Relaxed structures: Cmc21 SrBi2Ta2O9(110) on I-42d ZnGeAs2(101)

1 cell of SrBi2Ta2O9(110) on 2 of ZnGeAs2(101), with [001] along [010]; the film is strained by +2.5% and −1.3% in the plane and −0.3% along its normal. The learned potential PET-MAD placed the film on the substrate, for up to three pairs of terminations. DFT then relaxed up to 6 Å on each side of the interface, with the rest of the substrate held and the rest of the film rigid, and the same atoms of each slab alone.

The interface (40 As, 16 Bi, 20 Ge, 72 O, 8 Sr, 16 Ta and 20 Zn atoms), relaxed in r2SCAN+rVV10:
192
Lattice="5.655 0 0 0 12.5163 0 0 0 60.48" pbc="T T F"
As 1.782 1.781 6.511
Zn 0.07 0.329 7.028
Zn 0.447 3.404 7.74
As 1.59 5.558 7.876
As 4.089 11.472 7.965
Ge 2.817 0.983 8.566
As 1.464 9.242 8.978
Ge 0.309 7.188 9.074
As 4.263 2.873 9.236
Ge 2.864 4.763 9.817
Ge 5.639 11.012 9.831
As 1.414 0.39 10.497
As 4.168 6.7 10.547
Zn 2.746 8.642 11.046
Zn 0.025 2.287 11.125
As 1.433 4.185 11.734
As 4.24 10.441 11.748
Zn 0 6.064 12.372
Zn 2.828 12.322 12.372
As 4.241 1.691 13.006
As 1.414 7.95 13.006
Ge 2.828 3.574 13.633
Ge 0 9.832 13.633
As 4.238 5.458 14.264
As 1.41 11.716 14.264
Ge 0 1.083 14.894
Ge 2.828 7.342 14.894
As 1.414 2.966 15.522
As 4.241 9.224 15.522
Zn 0 4.851 16.156
Zn 2.828 11.109 16.156
As 4.245 0.477 16.786
As 1.417 6.735 16.786
Zn 2.828 2.361 17.417
Zn 0 8.619 17.417
As 4.241 4.247 18.051
As 1.414 10.505 18.051
Ge 2.828 6.129 18.678
Ge 0 12.387 18.678
As 1.41 1.754 19.309
As 4.238 8.013 19.309
Ge 0 3.638 19.939
Ge 2.828 9.897 19.939
As 1.414 5.521 20.567
As 4.241 11.779 20.567
Zn 2.828 1.148 21.201
Zn 0 7.406 21.201
As 4.245 3.032 21.831
As 1.417 9.29 21.831
Zn 2.828 4.916 22.462
Zn 0 11.174 22.462
As 1.414 0.543 23.096
As 4.241 6.801 23.096
Ge 0 2.426 23.723
Ge 2.828 8.684 23.723
As 1.41 4.309 24.354
As 4.238 10.568 24.354
Ge 0 6.194 24.984
Ge 2.828 12.452 24.984
As 4.241 1.818 25.612
As 1.414 8.076 25.612
Zn 2.827 3.687 26.225
Zn 0.012 9.974 26.262
As 4.245 5.574 26.852
As 1.414 11.874 26.891
Zn 2.892 7.507 27.43
Zn 5.536 1.143 27.631
As 1.384 3.039 28.074
As 4.238 9.38 28.16
Ge 0.064 4.967 28.683
Ge 2.818 11.275 28.79
As 1.44 6.871 29.248
As 4.241 0.551 29.678
Ge 2.886 2.596 29.907
Ge 0.005 8.663 30.016
As 4.379 4.359 30.574
As 1.361 10.59 30.621
Zn 2.965 6.334 31.008
O 2.055 2.686 31.578
As 4.53 7.99 32.056
Zn 2.97 9.822 32.3
O 1.742 6.499 32.636
Bi 5.628 12.407 32.657
O 3.576 0.825 33.007
Ta 3.06 2.63 33.206
O 3.36 4.564 33.423
Sr 0.24 4.704 33.367
O 4.448 10.849 33.519
O 1.677 10.709 33.639
Ta 2.934 6.563 34.048
O 1.702 2.651 34.46
O 4.654 2.665 34.501
Bi 0.194 9.37 34.689
O 2.732 8.256 34.796
O 0.354 0.267 34.989
Bi 2.943 11.688 35.086
O 1.694 5.755 35.246
O 4.573 6.045 35.256
Ta 0.247 1.942 35.803
O 4.333 10.25 36.232
Sr 3.127 3.971 36.273
O 1.553 10.352 36.297
O 0.301 3.904 36.507
Ta 0.249 5.988 36.689
O 0.528 7.828 36.789
O 1.816 1.665 37.041
Bi 2.742 8.745 37.143
O 4.606 1.593 37.177
O 1.813 5.704 37.958
Bi 5.602 11.071 38.031
O 4.642 5.671 38.138
O 3.2 11.982 38.431
Ta 3.079 1.328 38.496
O 3.183 3.405 38.705
Sr 0.215 3.354 38.936
O 1.521 9.613 38.854
O 4.346 9.578 39.01
Ta 3.082 5.373 39.388
O 1.664 1.439 39.845
O 4.492 1.4 39.982
O 3.205 7.071 40.163
Bi 5.598 8.067 40.193
Bi 2.766 10.562 40.374
O 0.384 11.552 40.406
O 1.666 4.703 40.583
O 4.494 4.671 40.721
Ta 0.254 0.735 41.177
Sr 3.044 2.752 41.628
O 1.521 9.048 41.56
O 4.35 9.012 41.711
O 0.353 2.7 41.862
Ta 0.254 4.78 42.069
O 0.374 6.641 42.138
O 1.814 0.435 42.427
Bi 2.775 7.553 42.535
O 4.639 0.4 42.607
O 1.813 4.513 43.343
Bi 5.602 9.88 43.416
O 4.642 4.48 43.523
O 3.2 10.791 43.816
Ta 3.079 0.137 43.881
O 3.183 2.214 44.09
O 1.521 8.421 44.239
Sr 0.215 2.163 44.321
O 4.346 8.386 44.395
Ta 3.082 4.181 44.774
O 1.664 0.247 45.23
O 4.492 0.209 45.368
O 3.205 5.88 45.548
Bi 5.598 6.875 45.578
Bi 2.766 9.371 45.759
O 0.384 10.361 45.791
O 1.666 3.512 45.968
O 4.494 3.48 46.106
Ta 0.254 12.06 46.563
O 1.521 7.856 46.945
Sr 3.044 1.561 47.013
O 4.35 7.821 47.096
O 0.353 1.509 47.247
Ta 0.254 3.588 47.454
O 0.374 5.449 47.523
O 1.814 11.76 47.812
Bi 2.775 6.361 47.92
O 4.639 11.726 47.992
O 1.768 3.284 48.802
O 4.599 3.305 48.866
Bi 5.572 8.678 48.854
O 3.343 9.606 49.239
Ta 3.056 11.448 49.279
O 3.186 1.003 49.361
Sr 0.326 0.938 49.603
O 1.539 7.191 49.68
O 4.373 7.164 49.794
Ta 3.058 2.825 50.16
O 1.801 11.546 50.711
O 4.574 11.7 50.68
O 3.173 4.48 51.138
Bi 5.564 5.75 51.055
O 4.643 2.116 51.308
Bi 2.769 8.088 51.278
O 0.465 9.239 51.312
O 1.828 2.082 51.415
Ta 0.04 10.943 51.957
O 1.498 6.586 52.364
O 4.187 6.605 52.424
Sr 3.084 0.231 52.68
Ta 0.097 2.148 52.805
O 0.634 0.184 52.872
O 0.685 3.921 53.062
Bi 2.739 5.073 53.128
O 4.373 10.654 53.148
O 4.387 1.949 53.969

The strained slab of Cmc21 SrBi2Ta2O9(110) alone (16 Bi, 72 O, 8 Sr and 16 Ta atoms), relaxed in r2SCAN+rVV10:
112
Lattice="5.655 0 0 0 12.5163 0 0 0 35.84" pbc="T T F"
O 1.553 2.936 6.941
O 3.55 1 7.805
O 1.54 6.757 7.761
Bi 5.578 12.335 7.757
O 3.485 4.716 8.008
Ta 2.934 2.755 8.086
Sr 0.27 4.663 8.237
O 1.376 10.814 8.475
O 4.338 10.828 8.535
Ta 2.878 6.476 8.933
O 4.655 2.812 9.491
O 3.314 8.181 9.547
O 1.826 2.783 9.589
Bi 5.608 9.324 9.626
O 0.355 0.423 9.748
Bi 2.75 11.654 9.845
O 1.761 5.722 10.221
O 4.635 5.873 10.191
Ta 0.243 2.066 10.739
O 1.564 10.252 11.11
O 4.373 10.223 11.213
Sr 3.17 3.961 11.29
O 0.366 3.892 11.527
Ta 0.244 5.97 11.624
O 0.52 7.814 11.671
O 1.779 1.59 12.028
O 4.606 1.603 12.098
Bi 2.758 8.749 12.071
O 1.823 5.683 12.904
Bi 5.612 11.049 12.977
O 4.652 5.649 13.084
Ta 3.089 1.307 13.443
O 3.21 11.961 13.377
O 3.193 3.384 13.651
O 1.531 9.591 13.8
Sr 0.225 3.332 13.882
O 4.356 9.556 13.957
Ta 3.092 5.351 14.335
O 1.674 1.417 14.791
O 4.502 1.379 14.929
O 3.215 7.049 15.109
Bi 5.607 8.045 15.139
Bi 2.776 10.541 15.32
O 0.394 11.53 15.352
O 1.675 4.681 15.529
O 4.503 4.649 15.667
Ta 0.264 0.713 16.124
O 1.531 9.026 16.506
Sr 3.054 2.731 16.574
O 4.359 8.991 16.657
O 0.363 2.678 16.808
Ta 0.264 4.758 17.015
O 0.384 6.619 17.084
O 1.823 0.413 17.373
Bi 2.784 7.531 17.481
O 4.648 0.379 17.553
O 1.823 4.491 18.289
Bi 5.612 9.858 18.362
O 4.652 4.458 18.469
Ta 3.089 0.115 18.828
O 3.21 10.77 18.763
O 3.193 2.192 19.037
O 1.531 8.4 19.186
Sr 0.225 2.141 19.267
O 4.356 8.365 19.342
Ta 3.092 4.16 19.72
O 1.674 0.226 20.176
O 4.502 0.188 20.314
O 3.215 5.858 20.494
Bi 5.607 6.854 20.524
Bi 2.776 9.35 20.705
O 0.394 10.339 20.738
O 1.675 3.49 20.914
O 4.503 3.458 21.052
Ta 0.264 12.038 21.509
O 1.531 7.835 21.891
Sr 3.054 1.54 21.959
O 4.359 7.8 22.043
O 0.363 1.487 22.194
Ta 0.264 3.567 22.401
O 0.384 5.428 22.47
O 1.823 11.739 22.759
Bi 2.784 6.34 22.866
O 4.648 11.704 22.938
O 1.778 3.263 23.748
O 4.609 3.283 23.812
Bi 5.582 8.656 23.8
O 3.353 9.584 24.185
Ta 3.066 11.426 24.226
O 3.196 0.982 24.307
Sr 0.335 0.916 24.549
O 1.549 7.17 24.626
O 4.383 7.143 24.741
Ta 3.068 2.803 25.107
O 4.584 11.678 25.626
O 1.81 11.524 25.657
Bi 5.574 5.729 26.002
O 3.183 4.458 26.084
Bi 2.779 8.067 26.224
O 4.652 2.094 26.254
O 0.475 9.217 26.258
O 1.838 2.061 26.361
Ta 0.05 10.922 26.904
O 1.508 6.565 27.311
O 4.197 6.584 27.37
Sr 3.094 0.209 27.626
O 0.644 0.162 27.819
Ta 0.107 2.126 27.752
O 0.695 3.9 28.008
Bi 2.748 5.051 28.074
O 4.383 10.633 28.094
O 4.397 1.927 28.916

The interface (40 As, 16 Bi, 20 Ge, 72 O, 8 Sr, 16 Ta and 20 Zn atoms), relaxed in r2SCAN+rVV10:
192
Lattice="5.655 0 0 0 12.5163 0 0 0 60.48" pbc="T T F"
As 1.782 1.781 6.531
Zn 0.07 0.329 7.048
Zn 0.447 3.404 7.76
As 1.59 5.558 7.896
As 4.089 11.472 7.985
Ge 2.817 0.983 8.586
As 1.464 9.242 8.998
Ge 0.309 7.188 9.094
As 4.263 2.873 9.256
Ge 2.864 4.763 9.837
Ge 5.639 11.012 9.85
As 1.414 0.39 10.517
As 4.168 6.7 10.567
Zn 0.025 2.287 11.145
Zn 2.746 8.642 11.066
As 1.433 4.185 11.754
As 4.24 10.441 11.768
Zn 0 6.064 12.392
Zn 2.828 12.322 12.392
As 4.241 1.691 13.026
As 1.414 7.95 13.026
Ge 2.828 3.574 13.653
Ge 0 9.832 13.653
As 4.238 5.458 14.284
As 1.41 11.716 14.284
Ge 0 1.083 14.914
Ge 2.828 7.342 14.914
As 1.414 2.966 15.542
As 4.241 9.224 15.542
Zn 0 4.851 16.175
Zn 2.828 11.109 16.175
As 4.245 0.477 16.806
As 1.417 6.735 16.806
Zn 2.828 2.361 17.437
Zn 0 8.619 17.437
As 4.241 4.247 18.07
As 1.414 10.505 18.07
Ge 2.828 6.129 18.698
Ge 0 12.387 18.698
As 1.41 1.754 19.329
As 4.238 8.013 19.329
Ge 0 3.638 19.959
Ge 2.828 9.897 19.959
As 1.414 5.521 20.587
As 4.241 11.779 20.587
Zn 2.828 1.148 21.22
Zn 0 7.406 21.22
As 4.245 3.032 21.851
As 1.417 9.29 21.851
Zn 2.828 4.916 22.482
Zn 0 11.174 22.482
As 1.414 0.543 23.115
As 4.241 6.801 23.115
Ge 0 2.426 23.743
Ge 2.828 8.684 23.743
As 1.41 4.309 24.373
As 4.238 10.568 24.373
Ge 0 6.194 25.004
Ge 2.828 12.452 25.004
As 4.241 1.818 25.631
As 1.414 8.076 25.631
Zn 2.825 3.69 26.243
Zn 0.016 9.972 26.281
As 4.244 5.576 26.869
As 1.408 11.877 26.912
Zn 2.901 7.517 27.447
Zn 5.53 1.149 27.654
As 1.376 3.046 28.086
As 4.248 9.391 28.19
Ge 0.052 4.974 28.71
Ge 2.845 11.307 28.795
As 1.441 6.87 29.251
As 4.259 0.56 29.713
Ge 2.906 2.595 29.892
Ge 5.622 8.605 30.064
As 4.365 4.358 30.595
As 1.488 10.452 30.65
Zn 2.917 6.299 31.036
O 2.055 2.619 31.548
As 4.562 7.858 32.101
Zn 3.129 9.75 32.338
O 1.69 6.33 32.648
Bi 0.427 12.146 32.676
O 2.703 0.538 33.202
Ta 2.878 2.425 33.25
Sr 0.112 4.548 33.417
O 4.503 10.799 33.486
O 3.199 4.378 33.565
O 1.719 10.594 33.691
Ta 2.832 6.402 34.1
O 4.557 2.269 34.248
O 1.528 2.603 34.552
O 2.676 8.134 34.8
Bi 0.35 9.166 34.8
Bi 3.153 11.642 35.012
O 0.321 0.069 35.148
O 4.506 5.958 35.144
O 1.586 5.68 35.355
Ta 0.102 1.784 35.789
O 4.479 10.126 36.207
Sr 3.012 3.837 36.276
O 5.609 3.785 36.433
O 1.686 10.131 36.37
Ta 0.083 5.893 36.701
O 0.161 7.731 36.812
O 4.241 1.502 37.014
O 1.463 1.587 37.188
Bi 3.166 8.685 37.159
O 4.215 5.597 37.952
Bi 0.426 10.964 38.025
O 1.385 5.564 38.132
O 2.828 11.875 38.426
Ta 2.948 1.221 38.491
O 2.844 3.298 38.7
O 4.506 9.505 38.849
Sr 0.157 3.247 38.93
O 1.681 9.47 39.005
Ta 2.945 5.266 39.383
O 4.363 1.331 39.839
O 1.536 1.293 39.977
O 2.822 6.963 40.157
Bi 0.43 7.96 40.187
Bi 3.262 10.455 40.368
O 5.644 11.445 40.401
O 4.362 4.596 40.577
O 1.534 4.564 40.715
Ta 0.119 0.627 41.172
Sr 2.983 2.645 41.622
O 4.506 8.941 41.554
O 1.678 8.905 41.706
O 0.019 2.593 41.857
Ta 0.118 4.673 42.064
O 5.653 6.533 42.133
O 4.214 0.328 42.422
Bi 3.253 7.445 42.529
O 1.389 0.293 42.601
O 4.215 4.406 43.338
Bi 0.426 9.773 43.411
O 1.385 4.372 43.517
O 2.828 10.684 43.811
Ta 2.948 0.03 43.876
O 2.844 2.107 44.085
O 4.506 8.314 44.234
Sr 0.157 2.055 44.316
O 1.681 8.279 44.39
Ta 2.945 4.074 44.768
O 4.363 0.14 45.225
O 1.536 0.102 45.362
O 2.822 5.772 45.542
Bi 0.43 6.768 45.572
Bi 3.262 9.264 45.753
O 5.644 10.254 45.786
O 4.362 3.405 45.963
O 1.534 3.373 46.101
Ta 0.119 11.953 46.557
O 4.506 7.749 46.939
Sr 2.983 1.454 47.007
O 1.678 7.714 47.091
O 0.019 1.402 47.242
Ta 0.118 3.481 47.449
O 5.653 5.342 47.518
O 4.214 11.653 47.807
Bi 3.253 6.254 47.914
O 1.389 11.618 47.986
O 4.284 3.156 48.76
O 1.446 3.227 48.917
Bi 0.441 8.539 48.886
O 2.885 9.465 49.164
Ta 2.877 11.3 49.257
O 2.83 0.918 49.373
Sr 0.214 0.831 49.597
O 4.554 7.075 49.683
O 1.744 7.05 49.769
Ta 2.88 2.733 50.146
O 4.434 11.547 50.539
O 1.664 11.428 50.774
O 3.216 4.374 51.093
Bi 0.459 5.599 51.069
Bi 3.234 7.954 51.248
O 0.248 9.11 51.221
O 4.4 1.877 51.262
O 1.635 2.118 51.525
Ta 5.545 10.83 51.867
O 1.945 6.434 52.389
O 4.625 6.525 52.373
Sr 2.88 0.106 52.668
Ta 5.509 2.063 52.739
O 0.414 0.08 52.803
O 5.654 3.96 52.87
O 4.201 10.517 53.043
Bi 3.411 4.971 53.098
O 4.198 1.809 53.957

The strained slab of Cmc21 SrBi2Ta2O9(110) alone (16 Bi, 72 O, 8 Sr and 16 Ta atoms), relaxed in r2SCAN+rVV10:
112
Lattice="5.655 0 0 0 12.5163 0 0 0 35.84" pbc="T T F"
O 1.378 2.88 6.94
Bi 0.602 12.243 7.788
O 1.374 6.703 7.875
O 2.825 0.737 8.026
O 3.266 4.624 8.081
Ta 2.697 2.635 8.151
Sr 0.07 4.589 8.24
O 1.802 10.683 8.52
O 4.779 10.793 8.512
Ta 2.738 6.396 9.025
O 4.471 2.572 9.367
O 1.587 2.829 9.625
O 3.133 8.108 9.65
Bi 0.392 9.267 9.655
O 0.414 0.333 9.789
Bi 3.278 11.61 9.824
O 4.511 5.776 10.125
O 1.637 5.691 10.372
Ta 0.074 1.962 10.753
O 4.575 10.174 11.13
O 1.737 10.139 11.205
Sr 3.057 3.867 11.294
O 0.029 3.777 11.511
Ta 0.069 5.917 11.646
O 0.057 7.754 11.736
O 4.292 1.471 11.98
Bi 3.282 8.686 12.025
O 1.473 1.532 12.126
O 4.229 5.588 12.908
Bi 0.44 10.955 12.981
O 1.4 5.555 13.088
Ta 2.962 1.213 13.446
O 2.842 11.867 13.381
O 2.858 3.29 13.655
O 4.52 9.497 13.804
Sr 0.171 3.238 13.886
O 1.696 9.462 13.96
Ta 2.959 5.257 14.338
O 4.377 1.323 14.795
O 1.55 1.285 14.932
O 2.837 6.955 15.113
Bi 0.444 7.951 15.142
Bi 3.276 10.447 15.323
O 0.003 11.436 15.356
O 4.376 4.588 15.533
O 1.548 4.555 15.671
Ta 0.133 0.619 16.127
O 4.521 8.932 16.51
Sr 2.998 2.637 16.577
O 1.692 8.897 16.661
O 0.033 2.584 16.812
Ta 0.133 4.664 17.019
O 0.012 6.525 17.088
O 4.228 0.32 17.377
Bi 3.267 7.437 17.484
O 1.403 0.285 17.557
O 4.229 4.397 18.293
Bi 0.44 9.764 18.366
O 1.4 4.364 18.473
Ta 2.962 0.022 18.831
O 2.842 10.675 18.766
O 2.858 2.099 19.04
O 4.52 8.306 19.189
Sr 0.171 2.047 19.271
O 1.696 8.271 19.345
Ta 2.959 4.066 19.723
O 4.377 0.132 20.18
O 1.55 0.094 20.317
O 2.837 5.764 20.498
Bi 0.444 6.76 20.528
Bi 3.276 9.256 20.709
O 0.003 10.245 20.741
O 4.376 3.397 20.918
O 1.548 3.364 21.056
Ta 0.133 11.944 21.512
O 4.521 7.741 21.895
Sr 2.998 1.446 21.963
O 1.692 7.706 22.046
O 0.033 1.393 22.197
Ta 0.133 3.473 22.404
O 0.012 5.334 22.473
O 4.228 11.645 22.762
Bi 3.267 6.246 22.87
O 1.403 11.61 22.942
O 4.299 3.147 23.715
Bi 0.456 8.53 23.842
O 1.46 3.219 23.872
O 2.899 9.457 24.119
Ta 2.891 11.292 24.212
O 2.844 0.91 24.328
Sr 0.228 0.823 24.552
O 4.568 7.067 24.638
O 1.758 7.041 24.724
Ta 2.895 2.724 25.101
O 4.448 11.538 25.494
O 1.679 11.419 25.729
O 3.231 4.365 26.049
Bi 0.473 5.59 26.024
O 4.415 1.868 26.218
Bi 3.248 7.945 26.204
O 0.262 9.101 26.176
O 1.649 2.109 26.48
Ta 5.559 10.822 26.823
O 1.959 6.426 27.345
O 4.64 6.517 27.329
Sr 2.894 0.098 27.624
Ta 5.523 2.054 27.695
O 0.428 0.072 27.758
O 0.013 3.951 27.825
O 4.215 10.509 27.998
Bi 3.425 4.963 28.053
O 4.213 1.8 28.913

The interface (40 As, 16 Bi, 20 Ge, 72 O, 8 Sr, 16 Ta and 20 Zn atoms), relaxed in r2SCAN+rVV10:
192
Lattice="5.655 0 0 0 12.5163 0 0 0 61.44" pbc="T T F"
As 1.782 1.781 6.721
Zn 0.07 0.329 7.238
Zn 0.447 3.404 7.95
As 1.59 5.558 8.086
As 4.089 11.472 8.175
Ge 2.817 0.983 8.776
As 1.464 9.242 9.188
Ge 0.309 7.188 9.284
As 4.263 2.873 9.446
Ge 2.864 4.763 10.027
Ge 5.639 11.012 10.04
As 1.414 0.39 10.707
As 4.168 6.7 10.757
Zn 0.025 2.287 11.335
Zn 2.746 8.642 11.255
As 1.433 4.185 11.944
As 4.24 10.441 11.958
Zn 0 6.064 12.582
Zn 2.828 12.322 12.582
As 4.241 1.691 13.216
As 1.414 7.95 13.216
Ge 2.828 3.574 13.843
Ge 0 9.832 13.843
As 4.238 5.458 14.474
As 1.41 11.716 14.474
Ge 0 1.083 15.104
Ge 2.828 7.342 15.104
As 1.414 2.966 15.732
As 4.241 9.224 15.732
Zn 0 4.851 16.365
Zn 2.828 11.109 16.365
As 4.245 0.477 16.996
As 1.417 6.735 16.996
Zn 2.828 2.361 17.627
Zn 0 8.619 17.627
As 4.241 4.247 18.261
As 1.414 10.505 18.261
Ge 2.828 6.129 18.888
Ge 0 12.387 18.888
As 1.41 1.754 19.518
As 4.238 8.013 19.518
Ge 0 3.638 20.149
Ge 2.828 9.897 20.149
As 1.414 5.521 20.777
As 4.241 11.779 20.777
Zn 2.828 1.148 21.41
Zn 0 7.406 21.41
As 4.245 3.032 22.041
As 1.417 9.29 22.041
Zn 2.828 4.916 22.672
Zn 0 11.174 22.672
As 1.414 0.543 23.305
As 4.241 6.801 23.305
Ge 0 2.426 23.933
Ge 2.828 8.684 23.933
As 1.41 4.309 24.564
As 4.238 10.568 24.564
Ge 0 6.194 25.194
Ge 2.828 12.452 25.194
As 4.241 1.818 25.822
As 1.414 8.076 25.822
Zn 2.833 3.701 26.43
Zn 0.011 9.968 26.451
As 4.244 5.569 27.082
As 1.422 11.846 27.102
Zn 2.903 7.52 27.646
Zn 5.587 1.144 27.787
As 1.346 3.075 28.312
As 4.284 9.395 28.348
Ge 0.014 5.018 28.989
Ge 2.829 11.244 29.001
As 1.41 6.911 29.441
Ge 3.104 2.618 29.842
As 4.258 0.538 29.854
Ge 0.002 8.715 30.254
As 1.556 10.454 30.89
As 4.391 4.287 30.956
Zn 2.955 6.345 31.17
As 4.394 8.044 32.158
O 1.713 6.195 32.69
Bi 0.423 12.428 32.715
Zn 3.033 9.994 32.934
O 2.074 2.829 33.62
O 4.396 11.443 33.597
O 1.44 8.888 33.695
Ta 0.72 7.228 33.839
Sr 3.336 4.944 34.192
O 1.756 11.53 34.185
O 5.484 1.308 34.361
O 0.148 4.801 34.399
Ta 0.646 3.018 34.734
O 4.757 7.226 35.135
Bi 3.579 0.303 35.161
O 1.883 6.864 35.362
O 4.436 3.058 35.931
Bi 0.989 10.344 35.915
O 1.631 3.203 36.328
O 3.062 9.349 36.253
Ta 3.395 7.509 36.489
O 4.858 11.845 36.648
O 3.379 5.425 36.776
Sr 0.517 5.544 36.97
O 2.107 11.858 36.966
Ta 3.381 3.514 37.415
O 4.739 7.478 37.896
O 1.944 7.494 38.001
Bi 0.969 0.882 38.231
O 3.139 1.78 38.199
Bi 3.817 10.907 38.315
O 0.353 9.862 38.401
O 4.792 4.097 38.616
O 1.958 4.219 38.741
Ta 0.543 8.155 39.197
Sr 3.408 6.138 39.648
O 4.931 12.359 39.58
O 2.103 12.394 39.731
O 0.444 6.19 39.882
Ta 0.543 4.11 40.089
O 0.423 2.249 40.158
O 4.638 8.455 40.447
Bi 3.678 1.337 40.554
O 1.814 8.49 40.627
O 4.639 4.377 41.363
Bi 0.851 11.527 41.436
O 1.81 4.41 41.543
O 3.252 10.615 41.836
Ta 3.373 8.753 41.901
O 3.269 6.676 42.11
O 4.931 0.468 42.259
Sr 0.582 6.727 42.341
O 2.106 0.503 42.415
Ta 3.37 4.708 42.793
O 4.788 8.643 43.25
O 1.96 8.681 43.388
Bi 0.855 2.014 43.598
O 3.247 3.01 43.568
O 0.413 11.046 43.811
Bi 3.686 12.035 43.779
O 4.787 5.378 43.988
O 1.958 5.41 44.126
Ta 0.543 9.346 44.582
O 4.931 1.034 44.965
Sr 3.408 7.329 45.033
O 2.103 1.069 45.116
O 0.444 7.381 45.267
O 0.423 3.441 45.543
Ta 0.543 5.301 45.474
O 4.638 9.646 45.832
Bi 3.678 2.529 45.94
O 1.814 9.681 46.012
O 4.639 5.568 46.748
Bi 0.851 0.201 46.821
O 1.81 5.601 46.928
O 3.252 11.806 47.221
Ta 3.373 9.944 47.286
O 3.269 7.867 47.495
O 4.931 1.659 47.644
Sr 0.582 7.918 47.726
O 2.106 1.694 47.8
Ta 3.37 5.9 48.178
O 4.788 9.834 48.635
O 1.96 9.872 48.773
Bi 0.855 3.206 48.983
O 3.247 4.202 48.953
Bi 3.737 0.612 49.109
O 0.321 12.234 49.088
O 4.809 6.604 49.388
O 1.988 6.649 49.591
Ta 0.561 10.588 50.009
O 4.99 2.211 50.25
O 2.103 2.172 50.506
Sr 3.39 8.633 50.488
O 0.462 8.666 50.83
O 0.444 4.675 50.894
Ta 0.543 6.512 50.866
O 4.53 10.987 51.083
O 1.8 11.258 51.235
Bi 3.667 3.567 51.274
Bi 0.813 1.16 52.09
O 4.578 6.8 52.073
O 1.658 6.769 52.568
Ta 3.49 11.177 52.724
O 4.473 2.176 52.767
O 2.822 9.479 52.975
O 1.636 2.779 53.16
Ta 3.361 6.364 53.443
O 2.573 0.208 53.457
Sr 0.331 8.891 53.454
O 4.999 11.104 53.745
O 3.515 4.614 53.984
Bi 3.189 2.244 54.377
O 3.966 7.445 54.722

The strained slab of Cmc21 SrBi2Ta2O9(110) alone (16 Bi, 72 O, 8 Sr and 16 Ta atoms), relaxed in r2SCAN+rVV10:
112
Lattice="5.655 0 0 0 12.5163 0 0 0 35.84" pbc="T T F"
O 1.06 6.6 6.858
Bi 0.366 11.736 7.244
O 0.695 9.428 7.624
O 2.152 2.958 7.87
O 5.411 1.296 8.169
Sr 3.163 5.152 8.171
Ta 0.518 7.678 8.16
O 4.454 11.244 8.445
O 5.632 4.56 8.658
O 1.646 11.835 8.846
Ta 0.647 2.857 8.892
O 4.489 7.283 9.074
Bi 3.646 0.349 9.527
O 1.76 7.217 9.503
O 4.603 2.769 10.367
Bi 0.857 10.468 10.37
O 1.67 3.014 10.545
Ta 3.349 7.549 10.748
O 3.213 9.37 10.706
O 3.265 5.352 10.78
Sr 0.544 5.414 11.116
O 4.935 11.885 11.108
O 2.163 11.861 11.366
Ta 3.376 3.459 11.593
O 4.797 7.398 12.023
O 1.958 7.429 12.215
Bi 0.927 0.938 12.49
O 3.123 1.803 12.525
O 0.42 9.836 12.679
Bi 3.691 10.914 12.685
O 4.758 4.162 12.829
O 1.947 4.204 12.981
Ta 0.532 8.14 13.437
O 4.92 12.343 13.82
Sr 3.396 6.122 13.887
O 2.091 12.379 13.971
O 0.432 6.174 14.122
Ta 0.531 4.095 14.329
O 0.411 2.234 14.398
O 4.627 8.439 14.687
Bi 3.666 1.322 14.794
O 1.802 8.474 14.867
O 4.628 4.361 15.603
Bi 0.839 11.511 15.676
O 1.798 4.395 15.783
Ta 3.361 8.737 16.141
O 3.241 10.6 16.076
O 3.257 6.66 16.35
O 4.919 0.453 16.499
Sr 0.57 6.712 16.581
O 2.094 0.488 16.655
Ta 3.358 4.693 17.033
O 4.776 8.627 17.49
O 1.949 8.665 17.628
Bi 0.843 1.999 17.838
O 3.236 2.995 17.808
Bi 3.675 12.019 18.019
O 0.402 11.03 18.051
O 4.775 5.362 18.228
O 1.947 5.395 18.366
Ta 0.532 9.331 18.822
O 4.92 1.018 19.205
Sr 3.396 7.313 19.273
O 2.091 1.053 19.356
O 0.432 7.366 19.507
Ta 0.531 5.286 19.714
O 0.411 3.425 19.783
O 4.627 9.63 20.072
Bi 3.666 2.513 20.18
O 1.802 9.665 20.252
O 4.628 5.553 20.988
Bi 0.839 0.186 21.061
O 1.798 5.586 21.168
Ta 3.361 9.928 21.526
O 3.241 11.791 21.461
O 3.257 7.851 21.735
O 4.919 1.644 21.884
O 2.094 1.679 22.04
Sr 0.57 7.903 21.966
Ta 3.358 5.884 22.419
O 4.776 9.818 22.875
O 1.949 9.856 23.013
Bi 0.843 3.19 23.223
O 3.236 4.186 23.193
Bi 3.725 0.596 23.349
O 0.309 12.218 23.328
O 4.797 6.589 23.628
O 1.976 6.633 23.831
Ta 0.549 10.572 24.249
O 4.979 2.196 24.49
O 2.091 2.156 24.746
Sr 3.378 8.618 24.728
O 0.432 4.659 25.134
Ta 0.532 6.497 25.106
O 0.451 8.65 25.07
O 4.518 10.972 25.323
Bi 3.656 3.551 25.514
O 1.788 11.242 25.475
Bi 0.801 1.145 26.33
O 4.566 6.785 26.313
O 1.647 6.753 26.808
O 4.462 2.16 27.007
Ta 3.478 11.161 26.964
O 2.81 9.463 27.215
O 1.625 2.764 27.4
O 2.562 0.192 27.697
Ta 3.35 6.348 27.683
Sr 0.319 8.875 27.694
O 4.987 11.088 27.985
O 3.503 4.598 28.224
Bi 3.178 2.229 28.617
O 3.955 7.429 28.962
